Relaxed structures: amorphous Hf62Ba30Al8 oxide

A learned potential made each cell by melting and quenching, and DFT then relaxed it at 0 K.

A cell of the glass, with its volume free (Al4Ba11Hf23O63), relaxed in r2SCAN+rVV10:
101
Lattice="11.4259 0 0 0 11.4259 0 0 0 11.4259" pbc="T T T"
O 1.42 2.422 0.153
Hf 5.991 8.395 0.238
O 7.148 10.083 0.198
O 4.769 6.739 0.305
O 4.359 3.738 0.376
Hf 11.318 1.197 0.79
O 6.329 1.231 0.955
O 4.522 9.93 1.025
O 0.491 10.689 1.052
O 9.504 1.83 1.21
O 9.169 4.815 1.317
O 8.249 7.255 1.321
Ba 2.604 5.349 1.537
O 2.273 8.318 1.62
O 10.692 8.403 1.901
Ba 6.636 3.527 2.023
Hf 10.287 6.46 1.967
Ba 3.316 1.246 2.078
O 5.969 8.16 2.263
Ba 8.316 11.154 2.426
Hf 0.81 9.394 2.649
O 0.442 5.66 2.703
O 0.229 1.324 2.789
Hf 3.971 8.356 2.762
O 2.233 3.374 3.274
Hf 7.584 7.302 3.28
Ba 10.677 3.48 3.466
O 1.873 10.986 3.498
O 6.755 5.476 3.638
O 3.989 6.495 3.603
O 4.874 2.62 3.817
O 9.381 6.482 3.789
O 2.194 8.584 4.093
O 6.504 11.385 4.076
O 8.172 9.063 4.171
O 4.611 9.584 4.235
O 10.826 10.038 4.17
Al 5.393 6.071 4.603
Hf 0.302 0.442 4.657
Hf 2.989 2.746 4.929
O 6.209 7.604 4.908
Ba 1.402 6.309 5.046
O 3.58 0.703 5.053
O 9.935 1.171 5.125
Hf 2.892 10.188 5.141
Hf 5.689 1.409 5.208
Hf 6.428 9.63 5.222
O 1.164 2.083 5.697
O 7.455 2.196 5.779
Hf 9.736 9.071 5.752
O 10.937 4.472 5.967
Ba 8.435 5.014 6.012
O 5.456 5.153 6.067
Al 8.614 0.948 6.191
O 2.51 4.268 6.177
O 0.055 8.122 6.174
O 8.136 10.59 6.16
O 1.274 10.814 6.175
O 4.501 2.562 6.531
O 5.663 11.218 6.611
O 8.611 7.618 6.668
O 3.127 9.211 7.001
Hf 0.724 3.537 7.192
O 10.461 10.215 7.291
Hf 4.227 4.373 7.381
O 6.098 8.827 7.35
O 3.267 6.22 7.654
Hf 0.893 9.163 7.685
Ba 3.48 0.588 7.967
O 8.656 0.788 8
Hf 7.102 10.745 8.057
O 10.982 2.278 8.152
Hf 4.286 8.025 8.245
Hf 7.509 7.562 8.368
Hf 10.756 0.386 8.544
O 2.354 2.999 8.517
O 0.538 5.463 8.566
O 5.639 6.453 8.727
O 8.162 9.339 8.925
O 1.097 10.855 8.883
O 8.957 6.014 8.987
Al 2.111 6.155 9.001
O 11.099 8.167 9.012
O 2.298 7.936 9.111
O 4.838 3.661 9.164
Al 10.68 6.496 9.273
O 6.269 0.437 9.449
O 4.885 9.091 9.876
O 2.88 5.183 10.241
Ba 8.16 2.145 10.358
Hf 3.035 2.936 10.412
O 10.313 0.445 10.453
Hf 5.14 5.202 10.487
O 7.311 7.421 10.451
O 3.748 0.991 10.686
O 6.994 4.541 10.935
Ba 2.393 9.717 10.924
Ba 9.751 9.262 11.024
O 10.47 6.468 11.082
Hf 8.466 5.891 11.161
Hf 5.534 11.353 11.252

A cell of the glass, with its volume free (Al2Ba12Hf24O63), relaxed in r2SCAN+rVV10:
101
Lattice="11.4676 0 0 0 11.4676 0 0 0 11.4676" pbc="T T T"
Hf 10.853 1.469 0.348
Hf 0.01 8.007 0.329
O 1.972 8.691 0.36
Hf 7.386 1.464 0.593
O 7.123 3.432 0.622
Ba 2.597 2.211 0.707
Hf 7.873 9.405 0.72
O 6.467 10.852 0.759
O 0.225 11.187 0.929
O 6.686 7.815 1.024
O 3.52 11.267 1.201
O 4.401 4.206 1.533
O 10.323 6.745 1.523
O 9.226 0.858 1.677
O 0.203 2.579 1.699
Hf 1.998 10.14 1.871
Ba 7.566 5.378 2.226
O 0.236 8.844 2.177
O 9.055 9.566 2.295
Ba 4.043 7.116 2.423
O 6.831 1.548 2.509
Hf 10.59 10.9 2.784
Ba 0.155 4.719 2.96
O 3.165 9.233 3.166
O 1.11 11.18 3.345
O 3.336 2.059 3.364
Hf 10.216 7.887 3.422
Hf 4.138 3.774 3.479
Hf 8.466 1.9 3.59
O 9.1 3.746 3.672
O 2.718 5.192 3.735
Ba 5.156 11.35 3.672
O 8.366 7.156 3.802
O 6.028 4.274 3.969
O 10.098 0.849 4.167
O 10.625 9.606 4.42
O 7.069 9.777 4.545
O 11.129 6.672 4.614
O 5.58 6.974 4.923
Ba 1.354 1.596 5.028
O 7.373 1.424 5.195
Hf 7.351 8.035 5.232
Ba 1.749 9.543 5.312
O 0.665 4.104 5.541
O 3.98 4.057 5.739
Hf 5.869 5.123 5.768
Hf 2.25 5.191 5.838
O 3.537 11.368 5.769
Ba 9.11 10.861 6.048
O 2.242 7.108 6.086
Ba 9.635 4.57 6.175
O 9.08 8.163 6.395
Al 6.643 1.976 6.69
O 7.006 3.703 6.713
O 7.409 6.215 6.767
O 4.966 1.83 7.215
Ba 4.476 7.954 7.239
O 1.153 0.017 7.343
O 6.84 9.346 7.312
Ba 0.113 7.537 7.545
Hf 3.472 0.234 7.671
O 5.025 5.285 7.664
O 7.666 0.997 7.804
O 10.542 2.158 7.781
O 2.971 9.738 7.942
O 2.515 2.086 8.03
O 2.352 4.917 7.989
Hf 4.03 3.489 8.122
Hf 8.217 7.946 8.204
Hf 6.936 5.03 8.598
O 9.207 9.791 8.566
Hf 0.668 1.402 8.675
O 8.599 3.839 8.821
Hf 7.077 10.692 8.82
O 9.483 6.593 8.888
O 6.427 7.1 8.851
O 5.202 11.229 8.994
Hf 9.003 1.892 9.099
O 2.607 7.452 9.079
O 5.822 3.455 9.228
O 10.627 0.35 9.788
O 0.371 9.103 9.768
Hf 2.462 9.343 9.847
Al 10.351 10.072 9.857
Hf 2.519 5.721 9.958
O 2.799 11.392 10.046
O 3.482 3.85 10.144
O 7.23 9.072 10.155
O 7.925 0.4 10.278
O 0.596 2.437 10.442
O 4.442 9.122 10.643
O 6.695 5.513 10.696
Hf 5.77 7.488 10.697
Ba 9.891 4.935 10.808
O 0.808 6.198 10.933
O 9.221 2.427 11.042
O 4.165 6.269 11.071
Hf 4.713 11.224 11.071
Hf 5.399 3.939 11.202
O 5.315 1.71 11.331
O 9.766 9.132 11.251

A cell of the glass, with its volume free (Al4Ba11Hf23O63), relaxed in r2SCAN+rVV10:
101
Lattice="11.4897 0 0 0 11.4897 0 0 0 11.4897" pbc="T T T"
Hf 4.125 4.198 0.034
Hf 8.729 8.51 0.012
O 2.076 3.809 0.171
O 8.833 4.136 0.551
O 9.625 10.326 0.696
Ba 11.165 2.233 0.758
O 5.932 3.675 0.821
Hf 6.709 5.622 0.887
Hf 0.154 10.106 0.87
O 1.593 6.77 1.001
O 10.724 8.074 1.03
Ba 3.828 8.17 1.097
O 8.413 6.78 1.195
Al 6.396 10.647 1.226
O 1.998 11.15 1.407
O 7.582 9.312 1.619
O 7.499 0.433 1.883
O 3.759 4.822 1.949
O 11.198 5.347 1.981
Hf 1.737 4.778 2.088
O 5.883 7.104 2.135
O 5.06 10.337 2.303
Hf 9.283 4.761 2.391
O 11.061 11.454 2.49
O 1.008 9.101 2.593
Hf 9.043 10.772 2.66
O 7.297 5.046 2.786
Hf 0.135 7.287 2.81
O 1.159 3.149 2.97
Hf 7.664 7.621 3.033
Ba 6.551 2.556 3.14
O 9.259 2.947 3.065
Hf 1.773 10.833 3.394
O 9.539 6.517 3.52
O 1.728 6.175 3.62
O 9.444 9.004 3.573
O 6.923 9.315 4.147
O 3.175 9.597 4.107
Ba 4.742 5.721 4.284
Hf 5.121 10.203 4.307
Ba 10.951 1.937 4.511
O 9.362 11.343 4.635
O 2.631 0.774 4.76
O 4.632 3.239 4.784
O 6.957 6.826 4.788
O 5.742 0.5 4.901
O 11.378 7.82 4.876
Al 10.125 6.599 5.151
O 0.557 10.558 5.277
Hf 10.11 9.562 5.485
O 10.663 5.048 5.594
Ba 1.765 4.239 5.701
Hf 4.373 1.646 5.905
Hf 7.038 8.348 6.026
O 9.117 7.566 6.149
O 5.178 9.077 6.111
Ba 2.098 8.322 6.208
Hf 1.751 0.155 6.616
Ba 7.975 0.859 6.61
O 8.367 9.809 6.641
O 0.709 1.765 6.826
O 9.611 2.848 6.909
O 2.918 6.136 6.927
O 3.682 0.034 7.147
Al 10.119 4.509 7.134
O 3.268 2.847 7.238
O 5.811 2.013 7.419
O 10.845 8.883 7.556
O 0.135 4.196 8.048
O 7.143 7.776 8.035
O 5.626 5.172 8.12
O 9.277 5.652 8.153
O 10.114 0.285 8.258
Hf 9.232 7.818 8.26
O 1.388 10.637 8.295
Hf 10.88 2.102 8.379
Hf 4.747 3.432 8.371
Al 3.129 6.357 8.636
Ba 5.416 10.009 8.722
O 4.264 7.631 9.099
Hf 11.1 10.281 9.191
O 1.53 6.492 9.443
Hf 6.063 6.658 9.418
O 3.329 4.73 9.454
O 9.234 9.369 9.63
O 0.941 2.322 9.714
O 9.5 2.943 9.689
Hf 1.314 4.293 9.713
O 4.64 2.602 10.215
Hf 9.296 4.889 10.183
O 9.782 7.025 10.211
O 7.337 5.319 10.34
Ba 2.691 0.57 10.455
O 0.669 9.01 10.585
O 6.921 8.023 10.702
O 11.276 4.981 10.792
O 0.098 11.488 10.813
Ba 7.198 1.912 10.917
Hf 0.307 7.049 11
O 5.882 11.053 11.09
O 4.976 5.985 11.201

A cell of the glass, with its volume free (Al2Ba12Hf24O63), relaxed in r2SCAN+rVV10:
101
Lattice="11.6306 0 0 0 11.6306 0 0 0 11.6306" pbc="T T T"
O 11.001 9.92 0.01
O 4.587 1.375 0.103
Hf 2.608 1.086 0.219
Hf 5.293 8.106 0.315
Hf 6.025 11.551 0.422
Ba 9.038 2.474 0.472
Hf 10.941 7.908 0.535
O 3.489 7.055 0.582
O 6.603 9.611 0.564
O 0.498 0.679 0.775
O 1.403 8.629 0.764
O 0.822 6.191 0.935
O 11.384 3.483 1.041
O 7.688 0.53 1.107
Hf 8.007 6.032 1.108
O 2.704 10.916 1.177
O 5.97 6.317 1.265
Hf 0.645 10.372 1.546
O 9.972 6.383 1.649
O 2.479 2.415 1.716
O 7.838 4.251 1.961
Hf 2.194 7.168 2.233
Hf 0.549 2.032 2.282
Hf 11.437 5.094 2.334
O 5.266 11.451 2.332
O 10.94 9.047 2.354
O 4.981 8.562 2.483
Ba 5.083 2.54 2.703
Hf 3.781 10.169 2.736
O 3.537 6.05 3.237
O 7.642 6.714 3.154
O 2.205 8.951 3.202
Ba 7.515 10.175 3.249
O 1.037 0.135 3.359
O 10.475 1.56 3.383
Hf 5.442 6.645 3.403
O 0.798 6.405 3.547
O 0.604 3.639 3.566
O 9.97 4.727 3.699
Hf 7.953 4.779 4.01
O 5.908 4.737 4.123
Ba 10.024 7.583 4.221
O 3.676 10.907 4.559
Hf 11.056 0.059 4.787
O 6.791 0.53 4.822
O 3.996 1.904 4.88
O 8.409 2.982 4.873
Hf 10.628 3.132 4.916
O 9.76 10.257 5.087
Hf 2.271 0.799 5.232
O 5.278 7.494 5.18
Ba 2.043 4.835 5.383
O 0.785 2.071 5.474
O 7.593 8.898 5.653
O 8.335 5.699 5.771
Hf 5.067 0.35 5.889
O 10.094 1.331 6.042
Ba 2.599 8.94 5.991
O 0.87 10.993 5.953
Hf 8.055 1.434 6.156
O 11.029 4.577 6.25
Ba 5.816 4.236 6.741
O 10.313 7.724 6.72
Hf 6.008 8.37 6.839
O 5.185 10.137 6.778
O 3.204 0.45 6.915
Hf 9.01 9.557 6.926
O 6.067 1.386 7.272
Hf 9.667 5.644 7.265
O 1.448 6.904 7.405
O 3.571 4.852 7.505
O 8.298 11.431 7.469
O 8.104 2.799 7.666
O 4.349 7.586 7.745
Al 3.07 6.407 8.087
O 7.67 5.475 8.33
O 7.668 8.494 8.266
Hf 11.621 8.103 8.422
O 10.519 9.803 8.373
Ba 11.531 0.635 8.537
O 9.985 4.212 8.854
Hf 7.391 1.274 9.016
O 9.986 6.834 8.958
O 1.767 9.132 8.983
Ba 3.873 11.031 9.072
Al 8.265 4.019 9.218
Hf 8.059 6.986 9.685
O 2.779 6.244 9.815
O 9.162 1.099 9.864
O 2.037 1.268 10.011
O 6.982 3.001 9.985
O 6.356 11.534 10.021
Ba 0.418 4.791 10.235
O 6.172 7.154 10.405
O 0.269 7.478 10.357
Ba 8.795 10.278 10.563
Ba 4.949 4.867 10.721
Hf 2.34 8.044 10.661
O 8.207 5.16 10.868
O 4.004 9.224 10.876
O 8.919 7.741 11.429

A cell of the glass, with its volume free (Al4Ba11Hf23O63), relaxed in r2SCAN+rVV10:
101
Lattice="11.6763 0 0 0 11.6763 0 0 0 11.6763" pbc="T T T"
O 2.82 1.037 0.146
Ba 0.855 9.214 0.096
O 5.716 7.095 0.407
Hf 4.32 2.314 0.638
O 11.652 0.095 0.68
Ba 4.843 10.288 0.733
Ba 8.888 11.631 0.719
O 8.374 6.991 0.786
O 5.801 3.864 0.995
Hf 7.854 3.845 1.198
O 3.017 8.695 1.396
O 9.781 4.636 1.549
Hf 10.271 6.681 1.493
O 10.379 8.756 1.495
O 6.92 9.406 1.651
O 3.613 5.63 1.786
O 5.419 0.942 2.029
Hf 6.835 7.305 2.109
O 8.008 2.2 2.241
O 0.636 7.153 2.265
Al 0.304 0.123 2.436
O 3.741 3.115 2.43
O 7.178 5.295 2.545
Hf 2.616 7.2 2.489
O 0.849 10.193 2.862
Hf 5.149 4.684 3.017
O 1.315 1.446 3.051
O 10.432 0.379 3.222
Ba 10.546 2.963 3.279
Hf 11.151 8.761 3.396
Al 6.906 9.767 3.369
Hf 6.676 1.354 3.522
O 5.264 6.727 3.466
O 9.942 6.94 3.598
O 7.649 8.226 3.74
O 7.71 11.243 3.759
Hf 2.415 2.92 3.857
O 5.252 9.613 3.907
O 6.241 3.277 4.186
O 1.001 4.138 4.439
O 2.888 7.65 4.387
Ba 3.084 10.941 4.464
O 3.975 4.242 4.689
O 9.909 9.63 4.717
O 8.555 1.835 4.83
Hf 9.444 11.597 4.982
O 0.553 8.447 5.098
O 5.513 0.952 5.194
Hf 8.502 7.121 5.229
Hf 4.828 8.063 5.217
O 2.967 1.8 5.406
O 10.272 3.961 5.717
Hf 4.997 2.783 5.795
O 7.984 5.313 5.862
Al 0.256 4.255 6.023
Hf 8.427 3.316 6.125
O 6.626 7.772 6.068
Hf 1.816 7.221 6.152
O 4.05 9.524 6.334
O 11.029 11.401 6.342
O 9.777 7.771 6.564
Hf 11.065 9.348 6.615
O 8.448 11.286 6.745
O 0.817 5.668 6.843
O 3.71 6.948 6.777
O 6.569 3.135 7.035
O 0.595 2.91 7.195
Hf 2.506 2.023 7.427
O 3.747 3.476 7.403
Ba 6.063 10.785 7.371
Ba 5.891 5.725 7.551
O 1.013 8.396 7.576
O 9.276 2.231 7.673
O 3.847 0.602 7.83
Al 10.87 2.647 8.3
Hf 9.655 11.604 8.344
O 10.414 9.767 8.512
Ba 10.312 6.868 8.839
Ba 3.239 8.7 8.862
O 7.815 7.144 9.111
O 10.702 4.131 9.213
O 11.161 1.171 9.263
O 2.159 1.973 9.39
Ba 1.755 4.634 9.494
Ba 7.235 2.492 9.608
O 8.315 0.078 9.716
Hf 3.666 0.387 9.843
O 4.753 10.423 9.794
O 5.69 5.38 10.049
O 1.89 11.015 10.119
O 2.935 6.654 10.51
O 5.212 1.416 10.715
Hf 7.247 6.425 10.762
Hf 0.914 1.115 10.869
O 8.245 4.716 10.943
O 3.502 3.821 11.228
Hf 10.398 4.029 11.232
O 11.022 6.07 11.369
O 0.385 2.99 11.475
Hf 4.261 5.633 11.484
O 9.107 2.523 11.618

A cell of the glass, with its volume free (Al2Ba11Hf24O62), relaxed in r2SCAN+rVV10:
99
Lattice="11.39 0 0 0 11.39 0 0 0 11.39" pbc="T T T"
O 10.732 4.737 0.501
O 2.29 4.53 0.681
O 0.481 2.455 0.833
Ba 2.033 0.197 0.907
O 7.937 10.433 0.945
O 8.196 4.146 0.967
O 5.486 5.352 0.976
Hf 9.73 2.91 1.068
O 10.268 7.307 1.146
Hf 11.221 8.997 1.181
O 10.733 11.024 1.431
O 3.23 2.231 1.454
Hf 6.668 0.576 1.752
Al 10.651 5.809 1.925
O 8.673 1.438 2.021
Hf 1.677 3.401 2.34
Ba 7.505 8.055 2.277
O 4.782 0.016 2.363
O 3.602 7.106 2.388
O 6.045 2.317 2.623
Hf 4.81 5.534 2.845
O 0.868 5.594 2.788
O 0.912 8.586 2.922
O 10.852 3.22 3.041
Hf 4.209 1.8 3.121
O 9.728 9.228 3.158
Hf 9.421 11.291 3.154
O 3.713 3.852 3.301
O 1.851 1.524 3.398
O 9.709 5.73 3.454
O 7.443 11.007 3.533
Hf 2.133 7.068 3.738
O 6.436 5.78 3.793
Al 11.203 9.32 4.128
O 0.023 11.068 4.123
Ba 7.807 3.269 4.285
O 1.428 3.677 4.545
Hf 0.101 1.821 4.644
Hf 11.149 4.885 4.587
O 6.362 8.635 4.569
O 9.552 1.197 4.671
O 3.51 5.86 4.731
O 2.389 8.488 5.138
O 4.008 2.022 5.191
Ba 2.617 11.037 5.278
Hf 6.603 10.407 5.393
Hf 3.322 3.961 5.46
O 0.817 6.323 5.463
Ba 8.41 7.193 5.637
O 10.935 8.791 5.733
O 6.576 1.132 5.826
O 10.49 3.466 5.842
O 0.754 1.234 6.416
Ba 4.662 7.599 6.351
O 4.82 10.341 6.418
O 5.041 3.99 6.609
O 8.014 4.433 6.589
O 7.906 9.684 6.622
Hf 1.153 8.112 6.776
Hf 5.2 1.778 7.017
O 2.226 3.652 7.155
Ba 9.915 11.144 7.152
O 6.752 6.732 7.51
O 10.551 5.67 7.555
O 2.343 6.689 7.595
O 3.339 1.048 7.681
Hf 9.515 3.794 7.741
O 2.183 9.704 7.669
Hf 1.077 5.174 7.831
Hf 6.506 4.818 7.924
O 8.816 1.975 8.045
Hf 1.513 1.8 8.244
O 0.062 8.453 8.45
Hf 4.063 10.48 8.461
O 5.794 0.263 8.589
O 6.151 2.766 8.558
O 0.073 3.383 8.739
O 4.657 8.705 9.022
O 0.397 0.287 9.115
Ba 7.106 8.786 9.122
O 8.229 4.643 9.29
Hf 7.407 1.35 9.384
Hf 1.046 9.834 9.535
O 8.411 10.988 9.452
O 5.567 5.236 9.703
O 1.202 5.616 9.767
Ba 10.115 6.806 9.946
O 2.263 2.523 9.977
O 2.853 10.739 10.026
O 10.492 9.587 10.676
O 9.348 1.803 10.818
Hf 0.967 3.846 10.765
Ba 3.423 6.883 10.815
Ba 4.546 3.045 10.865
Hf 7.095 5.273 11.084
O 7.668 7.091 11.125
Hf 9.371 11.194 11.198
O 6.572 1.312 11.255
O 1.429 8.839 11.384
